Relaxed crystal structures

Ac4InTe3 (Pm-3m), relaxed in r2SCAN+rVV10:
{"group": "Pm-3m", "cell": {"a": 6.721}, "sites": [["In", "1a", 0, 0, 0], ["Ac", "1b", 0.5, 0.5, 0.5], ["Ac", "3d", 0.5, 0, 0], ["Te", "3c", 0, 0.5, 0.5]]}

AcCu2In (Fm-3m), relaxed in r2SCAN+rVV10:
{"group": "Fm-3m", "cell": {"a": 7.015}, "sites": [["Ac", "4a", 0, 0, 0], ["In", "4b", 0.5, 0.5, 0.5], ["Cu", "8c", 0.25, 0.25, 0.25]]}

AcIn3 (Pm-3m), relaxed in PBEsol:
{"group": "Pm-3m", "cell": {"a": 4.838}, "sites": [["Ac", "1a", 0, 0, 0], ["In", "3c", 0, 0.5, 0.5]]}

AcIn3 (P63/mmc), relaxed in r2SCAN+rVV10:
{"group": "P6_3/mmc", "cell": {"a": 7.259, "c": 5.041}, "sites": [["Ac", "2c", "1/3", "2/3", 0.25], ["In", "6h", 0.8543, 0.7086, 0.25]]}

Ac2AgIn (Fm-3m), relaxed in r2SCAN+rVV10:
{"group": "Fm-3m", "cell": {"a": 8.051}, "sites": [["Ag", "4a", 0, 0, 0], ["In", "4b", 0.5, 0.5, 0.5], ["Ac", "8c", 0.25, 0.25, 0.25]]}

Ac2MgIn (Fm-3m), relaxed in PBEsol:
{"group": "Fm-3m", "cell": {"a": 8.08}, "sites": [["Mg", "4a", 0, 0, 0], ["In", "4b", 0.5, 0.5, 0.5], ["Ac", "8c", 0.25, 0.25, 0.25]]}

AcZnIn (P63mc), relaxed in r2SCAN+rVV10:
{"group": "P6_3mc", "cell": {"a": 4.838, "c": 8.247}, "sites": [["Ac", "2a", 0, 0, 0], ["Zn", "2b", "1/3", "2/3", 0.2914], ["In", "2b", "1/3", "2/3", 0.7275]]}

AcInGa (P63mc), relaxed in r2SCAN+rVV10:
{"group": "P6_3mc", "cell": {"a": 4.583, "c": 9.487}, "sites": [["Ac", "2a", 0, 0, 0], ["Ga", "2b", "1/3", "2/3", 0.2749], ["In", "2b", "1/3", "2/3", 0.7384]]}

Ac5InTe4 (I4/m), relaxed in r2SCAN+rVV10:
{"group": "I4/m", "cell": {"a": 10.657, "c": 6.713}, "sites": [["In", "2a", 0, 0, 0], ["Ac", "2b", 0, 0, 0.5], ["Ac", "8h", 0.2923, 0.0986, 0], ["Te", "8h", 0.1969, 0.4028, 0]]}

Ac2InGe2 (P4/mbm), relaxed in PBEsol:
{"group": "P4/mbm", "cell": {"a": 7.855, "c": 4.558}, "sites": [["In", "2a", 0, 0, 0], ["Ge", "4g", 0.3855, 0.8855, 0], ["Ac", "4h", 0.1812, 0.6812, 0.5]]}

AcMg2In (Fm-3m), relaxed in PBEsol:
{"group": "Fm-3m", "cell": {"a": 7.527}, "sites": [["Ac", "4a", 0, 0, 0], ["In", "4b", 0.5, 0.5, 0.5], ["Mg", "8c", 0.25, 0.25, 0.25]]}

AcCdIn (P63mc), relaxed in r2SCAN+rVV10:
{"group": "P6_3mc", "cell": {"a": 5.035, "c": 8.21}, "sites": [["Ac", "2a", 0, 0, 0], ["Cd", "2b", "1/3", "2/3", 0.2887], ["In", "2b", "1/3", "2/3", 0.7147]]}

Ac4Cd3In5 (P3m1), relaxed in PBEsol:
{"group": "P3m1", "cell": {"a": 5.042, "c": 15.933}, "sites": [["Ac", "1a", 0, 0, 0], ["Ac", "1a", 0, 0, 0.2469], ["Ac", "1a", 0, 0, 0.4958], ["Ac", "1a", 0, 0, 0.7437], ["Cd", "1b", "1/3", "2/3", 0.1398], ["In", "1b", "1/3", "2/3", 0.3549], ["Cd", "1b", "1/3", "2/3", 0.6367], ["In", "1b", "1/3", "2/3", 0.853], ["In", "1c", "2/3", "1/3", 0.1089], ["Cd", "1c", "2/3", "1/3", 0.3895], ["In", "1c", "2/3", "1/3", 0.606], ["In", "1c", "2/3", "1/3", 0.8911]]}

Ac4Cd5In3 (P3m1), relaxed in r2SCAN+rVV10:
{"group": "P3m1", "cell": {"a": 5.009, "c": 16.645}, "sites": [["Ac", "1a", 0, 0, 0], ["Ac", "1a", 0, 0, 0.2514], ["Ac", "1a", 0, 0, 0.5017], ["Ac", "1a", 0, 0, 0.753], ["Cd", "1b", "1/3", "2/3", 0.1449], ["In", "1b", "1/3", "2/3", 0.3589], ["Cd", "1b", "1/3", "2/3", 0.6472], ["Cd", "1b", "1/3", "2/3", 0.8616], ["In", "1c", "2/3", "1/3", 0.1086], ["Cd", "1c", "2/3", "1/3", 0.3953], ["In", "1c", "2/3", "1/3", 0.6097], ["Cd", "1c", "2/3", "1/3", 0.8905]]}

AcHgIn (P63mc), relaxed in r2SCAN+rVV10:
{"group": "P6_3mc", "cell": {"a": 4.997, "c": 8.226}, "sites": [["Ac", "2a", 0, 0, 0], ["Hg", "2b", "1/3", "2/3", 0.2982], ["In", "2b", "1/3", "2/3", 0.7186]]}
